Relaxed structures from a DFT study of cyclo[CH(O)CHCHCHCH] adsorbed on Co(0001)

They can include metastable forms and reference structures, such as a clean host or a free molecule. Learned potentials proposed many of the starting structures, and made any amorphous part.

A slab (C5Co64H5O, net moment 103.4 μB), relaxed in rev-vdW-DF2 with the first 32 atoms held:
75
Lattice="9.913 0 0 -4.9565 8.5849 0 0 0 22.5" pbc="T T F"
Co 0 1.431 6
Co 2.478 1.431 6
Co 4.957 1.431 6
Co 7.435 1.431 6
Co -1.239 3.577 6
Co 1.239 3.577 6
Co 3.717 3.577 6
Co 6.196 3.577 6
Co -2.478 5.723 6
Co 0 5.723 6
Co 2.478 5.723 6
Co 4.957 5.723 6
Co -3.717 7.87 6
Co -1.239 7.87 6
Co 1.239 7.87 6
Co 3.717 7.87 6
Co 1.239 0.715 8.001
Co 3.717 0.715 8.001
Co 6.196 0.715 8.001
Co 8.674 0.715 8.001
Co 0 2.862 8.001
Co 2.478 2.862 8.001
Co 4.957 2.862 8.001
Co 7.435 2.862 8.001
Co -1.239 5.008 8.001
Co 1.239 5.008 8.001
Co 3.717 5.008 8.001
Co 6.196 5.008 8.001
Co -2.478 7.154 8.001
Co 0 7.154 8.001
Co 2.478 7.154 8.001
Co 4.957 7.154 8.001
Co 0.002 1.417 10.025
Co 2.475 1.42 10.019
Co 4.961 1.428 10.023
Co 7.438 1.428 10.03
Co -1.23 3.575 10.027
Co 1.241 3.583 10.03
Co 3.722 3.578 10.034
Co 6.206 3.575 10.024
Co 4.957 5.718 10.035
Co -1.243 7.859 10.037
Co 1.246 7.861 10.003
Co -2.463 5.718 10.062
Co 0.023 5.707 10.076
Co 2.475 5.738 10.074
Co -3.709 7.852 10.051
Co 3.707 7.854 10.051
Co 3.714 0.75 11.949
Co 2.495 2.809 11.942
Co 1.237 0.706 11.974
Co 6.198 0.724 11.961
Co 8.682 0.723 11.964
Co 0.002 2.835 11.953
Co 4.976 2.854 11.962
Co 7.441 2.865 11.96
Co -1.24 4.982 12.029
Co 3.729 4.98 11.995
Co 6.176 4.99 11.962
Co 0.004 7.208 11.967
Co 4.958 7.15 11.966
Co 1.309 4.888 12.092
Co -2.474 7.17 12.052
Co 2.459 7.177 12.091
O -1.044 6.341 13.468
C 1.239 7.383 13.913
C 2.314 5.277 14.001
C 2.533 6.732 14.028
C 0.912 5.004 14.081
H 3.086 4.569 14.324
C 0.167 6.311 14.275
H 1.115 8.378 14.355
H 0.516 4.088 14.525
H 3.393 7.172 14.538
H -0.156 6.463 15.326

A slab (C5Co64H5O, net moment 103.9 μB), relaxed in rev-vdW-DF2 with the first 32 atoms held:
75
Lattice="9.913 0 0 -4.9565 8.5849 0 0 0 22.5" pbc="T T F"
Co 0 1.431 6
Co 2.478 1.431 6
Co 4.957 1.431 6
Co 7.435 1.431 6
Co -1.239 3.577 6
Co 1.239 3.577 6
Co 3.717 3.577 6
Co 6.196 3.577 6
Co -2.478 5.723 6
Co 0 5.723 6
Co 2.478 5.723 6
Co 4.957 5.723 6
Co -3.717 7.87 6
Co -1.239 7.87 6
Co 1.239 7.87 6
Co 3.717 7.87 6
Co 1.239 0.715 8.001
Co 3.717 0.715 8.001
Co 6.196 0.715 8.001
Co 8.674 0.715 8.001
Co 0 2.862 8.001
Co 2.478 2.862 8.001
Co 4.957 2.862 8.001
Co 7.435 2.862 8.001
Co -1.239 5.008 8.001
Co 1.239 5.008 8.001
Co 3.717 5.008 8.001
Co 6.196 5.008 8.001
Co -2.478 7.154 8.001
Co 0 7.154 8.001
Co 2.478 7.154 8.001
Co 4.957 7.154 8.001
Co 0.008 1.431 10.038
Co 2.482 1.431 10.038
Co 4.943 1.442 10.006
Co 7.46 1.44 10.006
Co -1.251 3.576 10.044
Co 1.245 3.586 10.018
Co 3.741 3.578 10.046
Co -2.474 5.727 10.035
Co 4.964 5.727 10.035
Co 1.245 7.838 10.018
Co -3.711 7.873 10.029
Co 6.201 3.561 10.078
Co 0.003 5.734 10.052
Co 2.487 5.733 10.053
Co -1.228 7.875 10.064
Co 3.718 7.873 10.064
Co 6.199 0.73 11.828
Co 1.245 0.715 11.965
Co 3.687 0.753 12.009
Co 8.714 0.752 12.009
Co 0.023 2.888 11.957
Co 2.463 2.889 11.957
Co -1.239 5.022 11.965
Co 1.244 4.987 11.969
Co 3.724 5.024 11.967
Co 6.198 5.012 11.97
Co -2.484 7.16 11.975
Co 4.97 7.161 11.974
Co 4.934 2.848 12.098
Co 7.465 2.846 12.097
Co -0.042 7.153 12.066
Co 2.525 7.152 12.069
O 1.244 7.946 13.421
C 7.412 1.546 13.836
C 4.997 1.553 13.837
C 6.203 0.627 14.125
C 5.472 2.912 14.056
C 6.946 2.906 14.059
H 4.033 1.249 14.274
H 8.377 1.237 14.268
H 4.9 3.674 14.589
H 7.524 3.663 14.592
H 6.2 0.374 15.207

A slab (C5Co64H5O, net moment 103.6 μB), relaxed in rev-vdW-DF2 with the first 32 atoms held:
75
Lattice="9.913 0 0 -4.9565 8.5849 0 0 0 22.5" pbc="T T F"
Co 0 1.431 6
Co 2.478 1.431 6
Co 4.957 1.431 6
Co 7.435 1.431 6
Co -1.239 3.577 6
Co 1.239 3.577 6
Co 3.717 3.577 6
Co 6.196 3.577 6
Co -2.478 5.723 6
Co 0 5.723 6
Co 2.478 5.723 6
Co 4.957 5.723 6
Co -3.717 7.87 6
Co -1.239 7.87 6
Co 1.239 7.87 6
Co 3.717 7.87 6
Co 1.239 0.715 8.001
Co 3.717 0.715 8.001
Co 6.196 0.715 8.001
Co 8.674 0.715 8.001
Co 0 2.862 8.001
Co 2.478 2.862 8.001
Co 4.957 2.862 8.001
Co 7.435 2.862 8.001
Co -1.239 5.008 8.001
Co 1.239 5.008 8.001
Co 3.717 5.008 8.001
Co 6.196 5.008 8.001
Co -2.478 7.154 8.001
Co 0 7.154 8.001
Co 2.478 7.154 8.001
Co 4.957 7.154 8.001
Co -0.005 1.436 10.05
Co 2.472 1.425 10.021
Co 4.967 1.423 10.035
Co 7.436 1.424 10.035
Co 1.234 3.569 10.038
Co 3.725 3.572 10.024
Co 6.205 3.577 10.025
Co -2.47 5.722 10.029
Co 2.482 5.721 10.004
Co 4.964 5.718 10.03
Co -3.721 7.869 10.028
Co -1.228 7.859 10.032
Co -1.23 3.584 10.063
Co 0.004 5.741 10.079
Co 1.255 7.848 10.073
Co 3.704 7.856 10.051
Co 3.684 0.749 11.943
Co 1.234 0.711 11.976
Co 6.183 0.731 11.996
Co 8.674 0.709 11.964
Co 0.019 2.848 12.047
Co 2.512 2.835 11.952
Co 7.415 2.848 11.962
Co 4.965 2.872 11.962
Co -1.257 5.013 12.035
Co 1.294 4.97 11.976
Co 3.735 4.998 11.959
Co 6.208 5.002 11.963
Co -2.497 7.163 11.956
Co 4.972 7.15 11.964
Co 2.491 7.114 12.09
Co -0.065 7.271 12.091
O 0.016 4.516 13.476
C 2.053 5.972 13.921
C 2.137 7.418 14.024
C 0.767 7.956 13.993
C -0.171 6.878 14.081
H 5.497 0.394 14.316
C 0.589 5.581 14.281
H 2.852 5.368 14.364
H -1.161 6.996 14.525
H 2.948 7.945 14.532
H 0.557 5.229 15.334

A slab (C5Co64H5O, net moment 103.6 μB), relaxed in rev-vdW-DF2 with the first 32 atoms held:
75
Lattice="9.913 0 0 -4.9565 8.5849 0 0 0 22.5" pbc="T T F"
Co 0 1.431 6
Co 2.478 1.431 6
Co 4.957 1.431 6
Co 7.435 1.431 6
Co -1.239 3.577 6
Co 1.239 3.577 6
Co 3.717 3.577 6
Co 6.196 3.577 6
Co -2.478 5.723 6
Co 0 5.723 6
Co 2.478 5.723 6
Co 4.957 5.723 6
Co -3.717 7.87 6
Co -1.239 7.87 6
Co 1.239 7.87 6
Co 3.717 7.87 6
Co 1.239 0.715 8.001
Co 3.717 0.715 8.001
Co 6.196 0.715 8.001
Co 8.674 0.715 8.001
Co 0 2.862 8.001
Co 2.478 2.862 8.001
Co 4.957 2.862 8.001
Co 7.435 2.862 8.001
Co -1.239 5.008 8.001
Co 1.239 5.008 8.001
Co 3.717 5.008 8.001
Co 6.196 5.008 8.001
Co -2.478 7.154 8.001
Co 0 7.154 8.001
Co 2.478 7.154 8.001
Co 4.957 7.154 8.001
Co 0.003 1.43 10.019
Co 2.483 1.424 10.028
Co 4.957 1.421 10.034
Co 7.434 1.423 10.017
Co -1.235 3.584 10.045
Co 1.247 3.571 10.027
Co 3.726 3.588 10.039
Co 6.201 3.57 10.015
Co -2.465 5.722 10.038
Co -1.241 7.857 10.041
Co 1.246 7.855 10.035
Co 3.721 7.863 10.022
Co -0.002 5.71 10.057
Co 2.497 5.712 10.058
Co 4.954 5.743 10.068
Co -3.723 7.854 10.061
Co 8.677 0.75 11.941
Co 7.449 2.808 11.948
Co 1.246 0.741 11.962
Co 3.715 0.704 11.97
Co 6.196 0.704 11.966
Co 2.475 2.849 11.96
Co 4.968 2.826 11.97
Co 0.01 2.865 11.965
Co 6.175 4.93 11.951
Co 1.243 4.997 11.967
Co -2.487 7.194 12.023
Co 0.03 7.158 11.969
Co 2.486 7.155 11.985
Co -1.224 4.969 12.066
Co 3.758 4.97 12.099
Co 4.915 7.246 12.087
O -2.618 5.783 13.424
C 5.011 4.736 13.897
C 3.72 5.393 14.041
C 3.945 6.844 14.02
C 5.349 7.114 14.077
H 5.136 3.74 14.337
C 6.094 5.803 14.252
H 3.178 7.554 14.349
H -4.162 8.026 14.524
H 2.868 4.949 14.56
H 6.434 5.637 15.295

A slab (C5Co64H5O, net moment 103.6 μB), relaxed in rev-vdW-DF2 with the first 32 atoms held:
75
Lattice="9.913 0 0 -4.9565 8.5849 0 0 0 22.5" pbc="T T F"
Co 0 1.431 6
Co 2.478 1.431 6
Co 4.957 1.431 6
Co 7.435 1.431 6
Co -1.239 3.577 6
Co 1.239 3.577 6
Co 3.717 3.577 6
Co 6.196 3.577 6
Co -2.478 5.723 6
Co 0 5.723 6
Co 2.478 5.723 6
Co 4.957 5.723 6
Co -3.717 7.87 6
Co -1.239 7.87 6
Co 1.239 7.87 6
Co 3.717 7.87 6
Co 1.239 0.715 8.001
Co 3.717 0.715 8.001
Co 6.196 0.715 8.001
Co 8.674 0.715 8.001
Co 0 2.862 8.001
Co 2.478 2.862 8.001
Co 4.957 2.862 8.001
Co 7.435 2.862 8.001
Co -1.239 5.008 8.001
Co 1.239 5.008 8.001
Co 3.717 5.008 8.001
Co 6.196 5.008 8.001
Co -2.478 7.154 8.001
Co 0 7.154 8.001
Co 2.478 7.154 8.001
Co 4.957 7.154 8.001
Co -0.001 1.434 10.028
Co 2.483 1.424 10.029
Co 7.427 1.432 10.05
Co 1.248 3.573 10.03
Co 3.722 3.569 10.025
Co 6.201 3.579 10.035
Co 0.004 5.72 10.004
Co 2.486 5.719 10.024
Co 4.968 5.718 10.035
Co -3.703 7.865 10.031
Co 1.243 7.877 10.038
Co 3.719 7.878 10.021
Co 4.955 1.419 10.063
Co -1.234 3.595 10.05
Co -2.453 5.72 10.073
Co -1.253 7.857 10.08
Co 4.909 7.166 11.944
Co 1.222 0.727 11.956
Co 3.704 0.727 12.036
Co 6.217 0.705 12.046
Co 8.675 0.722 11.976
Co 0.011 2.85 11.964
Co 2.489 2.853 11.963
Co 4.959 2.885 11.961
Co 7.44 2.865 11.964
Co 1.255 4.997 11.96
Co 3.712 4.995 11.962
Co 6.175 5.011 11.997
Co 0.06 7.125 11.977
Co 2.518 7.137 11.952
Co -1.199 5.016 12.088
Co -2.614 7.152 12.091
O -0.185 8.457 13.477
C -0.433 5.963 13.918
C -1.645 5.169 14.021
C -2.795 6.089 13.992
C -2.326 7.439 14.08
H 6.119 5.777 14.318
C -0.823 7.427 14.28
H 0.489 5.57 14.361
H -1.698 4.203 14.529
H -2.922 8.239 14.526
H -0.535 7.627 15.333
